Relaxed structures from a DFT study of an adlayer of CN on Al-terminated γ-TiAl(110)

They can include metastable forms and reference structures, such as a clean host or a free molecule. Learned potentials proposed many of the starting structures, and made any amorphous part.

A slab (Al48C12N12Ti36), relaxed in rev-vdW-DF2 with the first 48 atoms held:
108
Lattice="12.1905 0 0 -4.0635 11.2331 0 0 0 25" pbc="T T F"
Al 0 1.404 6
Al 4.064 1.404 6
Al 8.127 1.404 6
Al 0 4.212 6
Al 4.064 4.212 6
Al 8.127 4.212 6
Al 0 7.021 6
Al 4.064 7.021 6
Al 8.127 7.021 6
Al 0 9.829 6
Al 4.064 9.829 6
Al 8.127 9.829 6
Ti 2.032 0 7.404
Ti 6.095 0 7.404
Ti 10.159 0 7.404
Ti 2.032 2.808 7.404
Ti 6.095 2.808 7.404
Ti 10.159 2.808 7.404
Ti -2.032 5.617 7.404
Ti 2.032 5.617 7.404
Ti 6.095 5.617 7.404
Ti -2.032 8.425 7.404
Ti 2.032 8.425 7.404
Ti 6.095 8.425 7.404
Al 0 1.404 8.808
Al 4.064 1.404 8.808
Al 8.127 1.404 8.808
Al 0 4.212 8.808
Al 4.064 4.212 8.808
Al 8.127 4.212 8.808
Al 0 7.021 8.808
Al 4.064 7.021 8.808
Al 8.127 7.021 8.808
Al 0 9.829 8.808
Al 4.064 9.829 8.808
Al 8.127 9.829 8.808
Ti 2.032 0 10.212
Ti 6.095 0 10.212
Ti 10.159 0 10.212
Ti 2.032 2.808 10.212
Ti 6.095 2.808 10.212
Ti 10.159 2.808 10.212
Ti -2.032 5.617 10.212
Ti 2.032 5.617 10.212
Ti 6.095 5.617 10.212
Ti -2.032 8.425 10.212
Ti 2.032 8.425 10.212
Ti 6.095 8.425 10.212
Al 8.02 4.237 11.538
Al 8.014 1.337 11.568
Al 0.107 6.974 11.608
Al 4.113 7.04 11.63
Al 4.032 9.85 11.572
Al 8.138 9.832 11.631
Al -0.017 1.423 11.69
Al 4.098 1.396 11.709
Al -0.017 4.206 11.673
Al 4.126 4.172 11.691
Al 8.13 7.043 11.701
Al 0.023 9.762 11.791
Ti 9.869 2.67 12.755
Ti 6.002 8.608 12.927
Ti 2.195 5.564 12.959
Ti 9.995 0.034 13.145
Ti 6.135 2.894 13.132
Ti 6.104 5.727 13.14
Ti 2.206 8.375 13.104
Ti -2.07 11.107 13.059
Ti 2.13 11.212 13.107
Ti -1.793 7.877 13.287
Ti 1.991 2.895 13.37
Ti 9.609 5.17 13.48
C -1.383 9.588 14.291
Al 4.308 1.391 14.449
Al -0.449 1.951 14.417
N -2.72 9.419 14.369
N 2.52 1.312 14.503
Al 0.536 6.842 14.514
C 9.204 3.394 14.622
N 10.601 3.489 14.574
Al 4.274 7.344 14.575
Al 7.916 7.398 14.583
Al 8.046 1.663 14.73
N 2.469 4.352 14.686
C 1.186 4.848 14.717
Al 0.42 9.728 14.69
C 1.24 1.064 14.802
Al 4.286 4.415 14.813
C -1.315 6.409 14.78
N 9.528 6.619 14.86
C 5.591 8.884 14.98
N 6.907 8.959 14.966
Al 8.165 10.547 15.054
N 5.358 0.048 15.219
C 6.675 0.196 15.247
N 9.364 0.309 15.219
C 10.672 0.51 15.229
N 5.193 2.838 15.199
C 6.543 2.946 15.238
C 5.456 5.907 15.165
N 6.84 5.962 15.249
C 2.774 8.473 15.163
N 1.43 8.3 15.284
Al 4.041 10.058 15.31
Al -0.594 4.718 15.568
Al 7.81 4.391 15.664
C 9.333 4.611 17.078
N 10.509 4.629 17.186

A slab (Al48C14N14Ti36), relaxed in rev-vdW-DF2 with the first 48 atoms held:
112
Lattice="12.1905 0 0 -4.0635 11.2331 0 0 0 25" pbc="T T F"
Al 0 1.404 6
Al 4.064 1.404 6
Al 8.127 1.404 6
Al 0 4.212 6
Al 4.064 4.212 6
Al 8.127 4.212 6
Al 0 7.021 6
Al 4.064 7.021 6
Al 8.127 7.021 6
Al 0 9.829 6
Al 4.064 9.829 6
Al 8.127 9.829 6
Ti 2.032 0 7.404
Ti 6.095 0 7.404
Ti 10.159 0 7.404
Ti 2.032 2.808 7.404
Ti 6.095 2.808 7.404
Ti 10.159 2.808 7.404
Ti -2.032 5.617 7.404
Ti 2.032 5.617 7.404
Ti 6.095 5.617 7.404
Ti -2.032 8.425 7.404
Ti 2.032 8.425 7.404
Ti 6.095 8.425 7.404
Al 0 1.404 8.808
Al 4.064 1.404 8.808
Al 8.127 1.404 8.808
Al 0 4.212 8.808
Al 4.064 4.212 8.808
Al 8.127 4.212 8.808
Al 0 7.021 8.808
Al 4.064 7.021 8.808
Al 8.127 7.021 8.808
Al 0 9.829 8.808
Al 4.064 9.829 8.808
Al 8.127 9.829 8.808
Ti 2.032 0 10.212
Ti 6.095 0 10.212
Ti 10.159 0 10.212
Ti 2.032 2.808 10.212
Ti 6.095 2.808 10.212
Ti 10.159 2.808 10.212
Ti -2.032 5.617 10.212
Ti 2.032 5.617 10.212
Ti 6.095 5.617 10.212
Ti -2.032 8.425 10.212
Ti 2.032 8.425 10.212
Ti 6.095 8.425 10.212
Al 8.042 4.209 11.536
Al 8.048 1.34 11.572
Al 4.119 1.434 11.621
Al 4.101 4.17 11.624
Al -0.069 4.27 11.638
Al 0.081 7.009 11.581
Al 4.119 7.056 11.598
Al 4.042 9.847 11.575
Al 8.057 6.977 11.707
Al 0.015 9.788 11.658
Al 0.023 1.401 11.769
Al 8.267 9.764 11.993
Ti 9.962 2.638 12.816
Ti 2.29 5.671 12.947
Ti 6.129 0.008 13.05
Ti 2.16 0.066 13.017
Ti 5.905 8.533 13.048
Ti 6.223 2.861 13.071
Ti 2.174 8.452 13.071
Ti 9.919 0.01 13.197
Ti 5.992 5.596 13.204
Ti -1.902 7.979 13.151
Ti 1.739 3.179 13.384
Ti 9.615 5.094 13.479
C -2.873 9.658 13.942
N -1.43 9.663 14.09
C 1.222 1.434 14.323
Al 4.294 1.485 14.361
Al 0.441 6.882 14.368
N 2.542 1.557 14.514
Al 7.743 7.16 14.503
Al 4.07 7.178 14.621
Al -0.57 1.799 14.719
C 9.211 3.329 14.691
N 10.616 3.422 14.699
N 2.546 4.663 14.7
C 1.173 4.934 14.66
C -1.39 6.433 14.696
N 9.468 6.723 14.679
Al 8.006 1.574 14.785
N 5.178 2.98 15.016
N 5.193 0.016 15.123
C 6.54 0.056 15.145
C 2.554 8.435 15.145
C 5.426 8.595 15.146
N 6.755 8.629 15.148
N 9.258 0.148 15.197
C 10.637 0.245 15.22
C 6.521 2.941 15.16
N 1.186 8.405 15.173
C 5.314 5.785 15.296
N 6.671 5.776 15.294
Al 3.943 9.925 15.305
Al 7.976 10.102 15.33
Al -0.046 9.799 15.363
Al -0.604 4.79 15.546
Al 7.797 4.302 15.718
Al 4.047 4.336 15.754
N -2.783 10.038 16.722
C -1.609 9.962 16.689
C 9.301 4.707 17.084
N -1.715 4.786 17.165
C 3.431 3.811 17.534
N 2.958 3.477 18.545

A slab (Al48C14N14Ti36), relaxed in rev-vdW-DF2 with the first 48 atoms held:
112
Lattice="12.1905 0 0 -4.0635 11.2331 0 0 0 25" pbc="T T F"
Al 0 1.404 6
Al 4.064 1.404 6
Al 8.127 1.404 6
Al 0 4.212 6
Al 4.064 4.212 6
Al 8.127 4.212 6
Al 0 7.021 6
Al 4.064 7.021 6
Al 8.127 7.021 6
Al 0 9.829 6
Al 4.064 9.829 6
Al 8.127 9.829 6
Ti 2.032 0 7.404
Ti 6.095 0 7.404
Ti 10.159 0 7.404
Ti 2.032 2.808 7.404
Ti 6.095 2.808 7.404
Ti 10.159 2.808 7.404
Ti -2.032 5.617 7.404
Ti 2.032 5.617 7.404
Ti 6.095 5.617 7.404
Ti -2.032 8.425 7.404
Ti 2.032 8.425 7.404
Ti 6.095 8.425 7.404
Al 0 1.404 8.808
Al 4.064 1.404 8.808
Al 8.127 1.404 8.808
Al 0 4.212 8.808
Al 4.064 4.212 8.808
Al 8.127 4.212 8.808
Al 0 7.021 8.808
Al 4.064 7.021 8.808
Al 8.127 7.021 8.808
Al 0 9.829 8.808
Al 4.064 9.829 8.808
Al 8.127 9.829 8.808
Ti 2.032 0 10.212
Ti 6.095 0 10.212
Ti 10.159 0 10.212
Ti 2.032 2.808 10.212
Ti 6.095 2.808 10.212
Ti 10.159 2.808 10.212
Ti -2.032 5.617 10.212
Ti 2.032 5.617 10.212
Ti 6.095 5.617 10.212
Ti -2.032 8.425 10.212
Ti 2.032 8.425 10.212
Ti 6.095 8.425 10.212
Al 8.119 1.333 11.626
Al 4.068 1.432 11.615
Al 8.18 4.114 11.579
Al -0.086 4.231 11.596
Al 0.047 7.001 11.55
Al 4.044 7.021 11.596
Al 8.17 6.962 11.622
Al 4.038 9.801 11.584
Al -0.017 9.854 11.631
Al -0.008 1.384 11.658
Al 4.039 4.207 11.664
Al 8.238 9.741 11.832
Ti 6.142 2.778 12.945
Ti 6.239 5.411 12.934
Ti 2.049 5.734 12.933
Ti 2.049 0.148 13.022
Ti 5.981 8.151 13.049
Ti 2.046 8.56 13.037
Ti 6.031 0.101 13.137
Ti -1.806 8.092 13.09
Ti 10.053 2.419 13.198
Ti 5.866 10.959 13.151
Ti 9.978 5.142 13.347
Ti 1.462 3.189 13.504
C -2.872 9.661 13.988
N -1.441 9.774 14.081
N 2.445 1.587 14.431
C 1.074 1.43 14.523
Al 4.198 1.856 14.539
N 9.412 6.778 14.527
Al 0.446 7.099 14.487
Al 8.092 8.113 14.529
Al 4.128 4.955 14.568
C 5.424 6.518 14.561
C 6.472 3.75 14.734
C 1.063 5.131 14.736
C -1.409 6.643 14.65
N 6.776 6.697 14.714
Al 3.979 7.805 14.693
C 9.24 3.685 14.78
N 2.334 4.614 14.763
C 5.377 9.35 14.778
N 6.699 9.482 14.788
N 9.248 0.8 14.856
C 10.581 0.924 14.871
Al 7.844 2.201 14.933
N 5.108 3.422 14.898
N 10.603 3.75 15
C 2.47 9.022 15.034
Al 8.134 10.909 15.015
C 6.475 0.687 15.082
Al 3.823 10.539 15.129
N 5.106 0.392 15.177
Al 7.853 5.144 15.2
N 1.123 8.734 15.162
Al -0.077 10.147 15.338
Al -0.414 2.309 15.476
Al -0.675 5.185 15.888
C -1.667 10.409 16.639
N -2.833 10.567 16.635
C 8.911 5.514 16.923
N 10.05 5.588 17.214
N 0.193 2.679 17.296
C 0.175 3.86 17.321

A slab (Al48C14N14Ti36), relaxed in rev-vdW-DF2 with the first 48 atoms held:
112
Lattice="12.1905 0 0 -4.0635 11.2331 0 0 0 25" pbc="T T F"
Al 0 1.404 6
Al 4.064 1.404 6
Al 8.127 1.404 6
Al 0 4.212 6
Al 4.064 4.212 6
Al 8.127 4.212 6
Al 0 7.021 6
Al 4.064 7.021 6
Al 8.127 7.021 6
Al 0 9.829 6
Al 4.064 9.829 6
Al 8.127 9.829 6
Ti 2.032 0 7.404
Ti 6.095 0 7.404
Ti 10.159 0 7.404
Ti 2.032 2.808 7.404
Ti 6.095 2.808 7.404
Ti 10.159 2.808 7.404
Ti -2.032 5.617 7.404
Ti 2.032 5.617 7.404
Ti 6.095 5.617 7.404
Ti -2.032 8.425 7.404
Ti 2.032 8.425 7.404
Ti 6.095 8.425 7.404
Al 0 1.404 8.808
Al 4.064 1.404 8.808
Al 8.127 1.404 8.808
Al 0 4.212 8.808
Al 4.064 4.212 8.808
Al 8.127 4.212 8.808
Al 0 7.021 8.808
Al 4.064 7.021 8.808
Al 8.127 7.021 8.808
Al 0 9.829 8.808
Al 4.064 9.829 8.808
Al 8.127 9.829 8.808
Ti 2.032 0 10.212
Ti 6.095 0 10.212
Ti 10.159 0 10.212
Ti 2.032 2.808 10.212
Ti 6.095 2.808 10.212
Ti 10.159 2.808 10.212
Ti -2.032 5.617 10.212
Ti 2.032 5.617 10.212
Ti 6.095 5.617 10.212
Ti -2.032 8.425 10.212
Ti 2.032 8.425 10.212
Ti 6.095 8.425 10.212
Al 8.011 4.207 11.548
Al 8 1.329 11.569
Al 4.115 1.45 11.617
Al 4.131 4.227 11.58
Al 0.067 7.01 11.573
Al 4.109 7.076 11.598
Al 0.031 9.782 11.635
Al 4.026 9.854 11.574
Al -0.028 4.243 11.695
Al 8.054 6.981 11.703
Al 0.091 1.425 11.942
Al 8.247 9.757 11.987
Ti 9.843 2.616 12.814
Ti 2.212 5.727 12.918
Ti -1.89 11.219 12.964
Ti 6.084 0.007 13.067
Ti 6.116 2.877 13.12
Ti 2.165 3.135 13.146
Ti 2.16 8.473 13.071
Ti 5.893 8.559 13.055
Ti 9.87 0.023 13.212
Ti 5.972 5.636 13.178
Ti -1.927 7.966 13.163
Ti 9.591 5.101 13.48
C 1.107 1.545 14.004
C -2.918 9.658 13.953
N -1.477 9.636 14.115
N 2.449 1.486 14.322
Al 4.226 1.452 14.384
Al 0.419 6.905 14.362
Al 7.73 7.165 14.512
N 10.589 3.434 14.642
N 2.482 4.531 14.612
C 1.157 4.942 14.6
Al 4.054 7.212 14.601
C 9.17 3.336 14.669
C -1.401 6.432 14.691
N 9.453 6.716 14.698
Al 7.96 1.574 14.796
Al -0.601 1.828 14.762
N 5.153 0.001 15.139
N 5.119 2.909 15.119
C 6.498 0.055 15.17
N 9.229 0.162 15.214
C 10.614 0.268 15.24
C 6.469 2.9 15.226
C 5.272 5.771 15.233
N 1.167 8.408 15.188
C 2.533 8.456 15.15
C 5.402 8.611 15.151
N 6.731 8.623 15.162
N 6.64 5.768 15.258
Al 3.917 9.94 15.335
Al 7.93 10.096 15.344
Al -0.084 9.781 15.373
Al -0.619 4.782 15.519
Al 4 4.338 15.715
Al 7.752 4.288 15.713
N -2.82 10.049 16.733
C -1.647 9.967 16.699
C 9.279 4.692 17.06
N 10.454 4.763 17.132
C 3.225 3.982 17.478
N 2.599 3.767 18.437

A slab (Al48C16N16Ti36), relaxed in rev-vdW-DF2 with the first 48 atoms held:
116
Lattice="12.1905 0 0 -4.0635 11.2331 0 0 0 25" pbc="T T F"
Al 0 1.404 6
Al 4.064 1.404 6
Al 8.127 1.404 6
Al 0 4.212 6
Al 4.064 4.212 6
Al 8.127 4.212 6
Al 0 7.021 6
Al 4.064 7.021 6
Al 8.127 7.021 6
Al 0 9.829 6
Al 4.064 9.829 6
Al 8.127 9.829 6
Ti 2.032 0 7.404
Ti 6.095 0 7.404
Ti 10.159 0 7.404
Ti 2.032 2.808 7.404
Ti 6.095 2.808 7.404
Ti 10.159 2.808 7.404
Ti -2.032 5.617 7.404
Ti 2.032 5.617 7.404
Ti 6.095 5.617 7.404
Ti -2.032 8.425 7.404
Ti 2.032 8.425 7.404
Ti 6.095 8.425 7.404
Al 0 1.404 8.808
Al 4.064 1.404 8.808
Al 8.127 1.404 8.808
Al 0 4.212 8.808
Al 4.064 4.212 8.808
Al 8.127 4.212 8.808
Al 0 7.021 8.808
Al 4.064 7.021 8.808
Al 8.127 7.021 8.808
Al 0 9.829 8.808
Al 4.064 9.829 8.808
Al 8.127 9.829 8.808
Ti 2.032 0 10.212
Ti 6.095 0 10.212
Ti 10.159 0 10.212
Ti 2.032 2.808 10.212
Ti 6.095 2.808 10.212
Ti 10.159 2.808 10.212
Ti -2.032 5.617 10.212
Ti 2.032 5.617 10.212
Ti 6.095 5.617 10.212
Ti -2.032 8.425 10.212
Ti 2.032 8.425 10.212
Ti 6.095 8.425 10.212
Al 4.053 1.389 11.523
Al -0.072 1.465 11.643
Al 4.02 4.146 11.597
Al 8.162 4.057 11.629
Al -0.094 4.244 11.634
Al 0.016 7.025 11.561
Al 8.093 6.994 11.586
Al 4.102 9.831 11.576
Al -0.021 9.885 11.584
Al 8.191 1.349 11.671
Al 4.104 6.986 11.696
Al 8.253 9.823 11.824
Ti 1.971 5.759 12.909
Ti 6.164 5.204 12.997
Ti -1.805 8.342 13.023
Ti 2.108 8.555 12.973
Ti 2.103 11.134 12.994
Ti 1.924 0.428 13.094
Ti 6.119 2.432 13.086
Ti 9.984 5.482 13.051
Ti 5.964 8.375 13.066
Ti 6.023 11.097 13.187
Ti 10.129 2.605 13.54
Ti 1.227 3.353 13.842
C -2.854 9.867 13.985
N -1.414 10.016 13.987
C 5.32 6.697 14.15
N 6.791 6.854 14.203
N 9.49 7.063 14.369
N 2.498 1.78 14.476
C -1.343 6.832 14.529
N 5.218 3.727 14.582
C 9.512 4.356 14.595
C 6.639 3.904 14.696
N 2.478 4.758 14.706
Al 0.538 7.295 14.682
Al 8.154 8.328 14.748
N 6.8 9.663 14.738
N 5.128 0.738 14.761
C 6.526 0.909 14.847
N 9.284 0.95 14.786
C 1.159 1.569 14.834
C 1.266 5.427 14.832
C 5.44 9.537 14.755
C 2.566 9.233 14.853
C 10.619 1.057 14.983
Al 4.22 5.237 14.987
Al 7.877 5.49 15.015
Al 3.888 10.757 14.991
Al -0.63 4.979 15.114
Al 4.15 8.073 15.089
N 1.197 8.992 15.09
Al 0 10.416 15.15
Al 8.187 11.055 15.117
Al 4.114 2.262 15.215
Al 7.82 2.326 15.159
N 9.369 3.351 15.402
Al -0.382 2.346 15.795
C 8.094 7.321 16.629
C -1.483 10.554 16.581
C 4.181 6.301 16.729
N -2.656 10.613 16.668
N 8.043 6.166 16.87
C -0.656 4.184 17.011
N 4.069 7.436 17.035
C 3.965 2.651 17.126
N -0.478 3.164 17.595
N 3.868 2.988 18.237

A slab (Al48C16N16Ti36), relaxed in rev-vdW-DF2 with the first 48 atoms held:
116
Lattice="12.1905 0 0 -4.0635 11.2331 0 0 0 25" pbc="T T F"
Al 0 1.404 6
Al 4.064 1.404 6
Al 8.127 1.404 6
Al 0 4.212 6
Al 4.064 4.212 6
Al 8.127 4.212 6
Al 0 7.021 6
Al 4.064 7.021 6
Al 8.127 7.021 6
Al 0 9.829 6
Al 4.064 9.829 6
Al 8.127 9.829 6
Ti 2.032 0 7.404
Ti 6.095 0 7.404
Ti 10.159 0 7.404
Ti 2.032 2.808 7.404
Ti 6.095 2.808 7.404
Ti 10.159 2.808 7.404
Ti -2.032 5.617 7.404
Ti 2.032 5.617 7.404
Ti 6.095 5.617 7.404
Ti -2.032 8.425 7.404
Ti 2.032 8.425 7.404
Ti 6.095 8.425 7.404
Al 0 1.404 8.808
Al 4.064 1.404 8.808
Al 8.127 1.404 8.808
Al 0 4.212 8.808
Al 4.064 4.212 8.808
Al 8.127 4.212 8.808
Al 0 7.021 8.808
Al 4.064 7.021 8.808
Al 8.127 7.021 8.808
Al 0 9.829 8.808
Al 4.064 9.829 8.808
Al 8.127 9.829 8.808
Ti 2.032 0 10.212
Ti 6.095 0 10.212
Ti 10.159 0 10.212
Ti 2.032 2.808 10.212
Ti 6.095 2.808 10.212
Ti 10.159 2.808 10.212
Ti -2.032 5.617 10.212
Ti 2.032 5.617 10.212
Ti 6.095 5.617 10.212
Ti -2.032 8.425 10.212
Ti 2.032 8.425 10.212
Ti 6.095 8.425 10.212
Al 4.064 1.393 11.533
Al -0.062 1.458 11.647
Al 4.028 4.143 11.633
Al 8.177 4.069 11.622
Al -0.089 4.239 11.62
Al 0.021 7.021 11.557
Al 4.07 6.999 11.639
Al 4.091 9.841 11.582
Al -0.014 9.884 11.575
Al 8.204 1.35 11.668
Al 8.06 6.986 11.674
Al 8.267 9.82 11.842
Ti 1.971 5.749 12.902
Ti 6.177 5.207 13
Ti -1.768 8.342 13.047
Ti 5.982 8.386 12.996
Ti 2.11 8.551 12.976
Ti 2.064 11.155 13.002
Ti 1.944 0.417 13.107
Ti 6.162 2.474 13.061
Ti 10.025 5.484 13.057
Ti 6.046 11.103 13.181
Ti 10.136 2.579 13.545
Ti 1.207 3.319 13.826
C -2.862 9.854 13.993
N -1.423 10.009 14.024
C 6.842 6.849 14.141
N 5.39 6.744 14.16
N 9.549 7.075 14.394
N 2.504 1.773 14.47
C 5.309 3.799 14.538
C -1.294 6.831 14.537
C 9.543 4.345 14.577
N 6.724 3.921 14.693
N 2.449 4.696 14.695
Al 0.588 7.264 14.707
C 5.433 9.535 14.723
N 5.12 0.705 14.804
C 6.513 0.934 14.848
N 9.301 0.917 14.809
C 1.174 1.549 14.849
C 1.254 5.369 14.828
Al 8.155 8.305 14.768
C 2.55 9.274 14.837
N 6.778 9.673 14.753
Al 4.17 5.31 14.891
Al 4.13 8.064 14.943
C 10.629 1.045 14.999
Al 7.939 5.465 15.006
Al 3.88 10.764 14.996
Al 7.817 2.333 15.123
Al -0.636 4.965 15.133
N 1.204 8.977 15.107
Al -3.991 11.037 15.14
Al 4.137 2.285 15.201
Al -0.002 10.398 15.191
N 9.351 3.342 15.39
Al -0.362 2.327 15.813
C 4.056 6.441 16.574
C -1.499 10.519 16.61
C 8.121 7.243 16.659
N -2.671 10.584 16.691
N 8.089 6.079 16.869
C -0.669 4.163 17.022
N 4.069 7.546 16.989
C 3.948 2.569 17.136
N -0.482 3.146 17.609
N 3.836 2.843 18.263

A slab (Al48C16N16Ti36), relaxed in rev-vdW-DF2 with the first 48 atoms held:
116
Lattice="12.1905 0 0 -4.0635 11.2331 0 0 0 25" pbc="T T F"
Al 0 1.404 6
Al 4.064 1.404 6
Al 8.127 1.404 6
Al 0 4.212 6
Al 4.064 4.212 6
Al 8.127 4.212 6
Al 0 7.021 6
Al 4.064 7.021 6
Al 8.127 7.021 6
Al 0 9.829 6
Al 4.064 9.829 6
Al 8.127 9.829 6
Ti 2.032 0 7.404
Ti 6.095 0 7.404
Ti 10.159 0 7.404
Ti 2.032 2.808 7.404
Ti 6.095 2.808 7.404
Ti 10.159 2.808 7.404
Ti -2.032 5.617 7.404
Ti 2.032 5.617 7.404
Ti 6.095 5.617 7.404
Ti -2.032 8.425 7.404
Ti 2.032 8.425 7.404
Ti 6.095 8.425 7.404
Al 0 1.404 8.808
Al 4.064 1.404 8.808
Al 8.127 1.404 8.808
Al 0 4.212 8.808
Al 4.064 4.212 8.808
Al 8.127 4.212 8.808
Al 0 7.021 8.808
Al 4.064 7.021 8.808
Al 8.127 7.021 8.808
Al 0 9.829 8.808
Al 4.064 9.829 8.808
Al 8.127 9.829 8.808
Ti 2.032 0 10.212
Ti 6.095 0 10.212
Ti 10.159 0 10.212
Ti 2.032 2.808 10.212
Ti 6.095 2.808 10.212
Ti 10.159 2.808 10.212
Ti -2.032 5.617 10.212
Ti 2.032 5.617 10.212
Ti 6.095 5.617 10.212
Ti -2.032 8.425 10.212
Ti 2.032 8.425 10.212
Ti 6.095 8.425 10.212
Al 4.063 1.393 11.534
Al -0.061 1.458 11.645
Al 4.028 4.143 11.634
Al 8.176 4.07 11.623
Al -0.088 4.24 11.62
Al 0.02 7.022 11.557
Al 4.071 7 11.639
Al 4.091 9.843 11.582
Al -0.014 9.884 11.575
Al 8.204 1.351 11.67
Al 8.06 6.988 11.673
Al 8.267 9.82 11.839
Ti 1.973 5.752 12.902
Ti 6.175 5.211 12.999
Ti -1.768 8.344 13.049
Ti 5.983 8.391 12.993
Ti 2.108 8.552 12.974
Ti 2.063 11.156 13.003
Ti 1.942 0.418 13.109
Ti 6.16 2.475 13.063
Ti 10.027 5.484 13.057
Ti 6.052 11.104 13.179
Ti 10.143 2.579 13.546
Ti 1.209 3.32 13.827
C -2.862 9.854 13.997
N -1.424 10.01 14.027
C 6.843 6.854 14.14
N 5.394 6.749 14.163
N 9.548 7.074 14.394
N 2.505 1.773 14.472
C 5.313 3.804 14.541
C -1.292 6.832 14.536
C 9.546 4.345 14.577
N 6.728 3.924 14.69
N 2.452 4.698 14.692
Al 0.589 7.265 14.708
C 5.434 9.537 14.726
N 5.121 0.709 14.807
C 6.514 0.937 14.85
N 9.306 0.915 14.808
C 1.256 5.369 14.828
Al 8.155 8.307 14.768
C 2.55 9.279 14.832
N 6.777 9.675 14.76
C 1.176 1.55 14.851
Al 4.171 5.311 14.896
Al 4.127 8.065 14.936
C 10.633 1.044 15
Al 7.946 5.472 15
Al 3.879 10.767 14.999
Al 7.819 2.337 15.12
Al -0.634 4.965 15.13
N 1.204 8.98 15.105
Al -3.988 11.039 15.145
Al 4.138 2.29 15.202
Al -0.001 10.401 15.191
N 9.356 3.338 15.387
Al -0.36 2.329 15.815
C 4.05 6.448 16.573
C -1.496 10.52 16.613
C 8.117 7.245 16.657
N -2.669 10.585 16.694
N 8.088 6.081 16.868
C -0.668 4.167 17.021
N 4.064 7.553 16.988
C 3.933 2.601 17.13
N -0.481 3.152 17.61
N 3.808 2.906 18.248

A slab (Al48C19N19Ti36), relaxed in rev-vdW-DF2 with the first 48 atoms held:
122
Lattice="12.1905 0 0 -4.0635 11.2331 0 0 0 25" pbc="T T F"
Al 0 1.404 6
Al 4.064 1.404 6
Al 8.127 1.404 6
Al 0 4.212 6
Al 4.064 4.212 6
Al 8.127 4.212 6
Al 0 7.021 6
Al 4.064 7.021 6
Al 8.127 7.021 6
Al 0 9.829 6
Al 4.064 9.829 6
Al 8.127 9.829 6
Ti 2.032 0 7.404
Ti 6.095 0 7.404
Ti 10.159 0 7.404
Ti 2.032 2.808 7.404
Ti 6.095 2.808 7.404
Ti 10.159 2.808 7.404
Ti -2.032 5.617 7.404
Ti 2.032 5.617 7.404
Ti 6.095 5.617 7.404
Ti -2.032 8.425 7.404
Ti 2.032 8.425 7.404
Ti 6.095 8.425 7.404
Al 0 1.404 8.808
Al 4.064 1.404 8.808
Al 8.127 1.404 8.808
Al 0 4.212 8.808
Al 4.064 4.212 8.808
Al 8.127 4.212 8.808
Al 0 7.021 8.808
Al 4.064 7.021 8.808
Al 8.127 7.021 8.808
Al 0 9.829 8.808
Al 4.064 9.829 8.808
Al 8.127 9.829 8.808
Ti 2.032 0 10.212
Ti 6.095 0 10.212
Ti 10.159 0 10.212
Ti 2.032 2.808 10.212
Ti 6.095 2.808 10.212
Ti 10.159 2.808 10.212
Ti -2.032 5.617 10.212
Ti 2.032 5.617 10.212
Ti 6.095 5.617 10.212
Ti -2.032 8.425 10.212
Ti 2.032 8.425 10.212
Ti 6.095 8.425 10.212
Al 8.137 4.203 11.537
Al 4.08 1.382 11.603
Al 8.154 1.394 11.611
Al -0.056 4.16 11.64
Al 4.075 4.175 11.614
Al 4.09 7.014 11.643
Al 8.123 7.045 11.56
Al -0.022 9.862 11.638
Al -0.046 1.442 11.71
Al 4.13 9.892 11.674
Al 8.064 9.892 11.678
Al 0.025 7.051 11.789
Ti 6.13 2.827 12.948
Ti 2.022 5.482 12.938
Ti 6.183 5.491 12.925
Ti 10.04 5.674 12.947
Ti 2.1 8.588 12.966
Ti 2.054 0.022 13.125
Ti 9.978 2.837 13.057
Ti 6.16 8.408 13.07
Ti -2.166 8.55 13.074
Ti 6.154 0.209 13.159
Ti 2.225 2.621 13.186
Ti 10.05 0.154 13.475
C 1.297 7.034 14.064
N 2.757 7.016 14.087
C 5.386 6.862 14.372
N 6.719 6.859 14.439
Al -0.03 2.881 14.478
N 1.306 4.213 14.528
C 2.688 4.186 14.539
N 9.438 4.372 14.518
C -1.353 7.057 14.497
N 9.521 7.065 14.546
Al 7.911 9.624 14.543
N 1.419 9.886 14.486
C 2.822 9.92 14.519
C 5.386 1.612 14.634
C 5.406 4.223 14.632
N 6.686 4.246 14.551
C -1.442 4.343 14.633
C 5.71 9.585 14.569
N 6.742 1.658 14.722
N -2.498 9.908 14.744
N 9.303 1.723 14.815
C -1.209 9.869 14.752
N 2.692 1.338 14.882
C 1.358 1.379 14.862
C 10.644 1.691 14.913
Al 3.951 5.625 14.945
Al 4.032 8.351 14.89
Al 0.059 5.662 14.95
Al 0.162 8.422 14.98
Al 8.06 3.126 15.112
Al 4.235 0.046 15.221
Al 7.875 0.237 15.437
Al 3.986 2.863 15.362
N 5.422 10.51 15.415
Al 8.111 6.465 15.597
Al -0.205 0.675 15.923
C 7.722 8.864 16.442
C 0.416 6.719 16.726
C 3.815 6.775 16.687
C 8.137 4.834 16.836
N 0.473 7.88 16.921
N 3.878 7.941 16.86
N 1.225 11.225 16.91
C 6.462 0.073 16.957
N 7.878 7.826 16.973
N 8.095 3.68 17.051
C 3.817 3.089 17.293
C 12.001 0.488 17.84
N 3.694 3.374 18.417
N 11.986 0.35 18.997
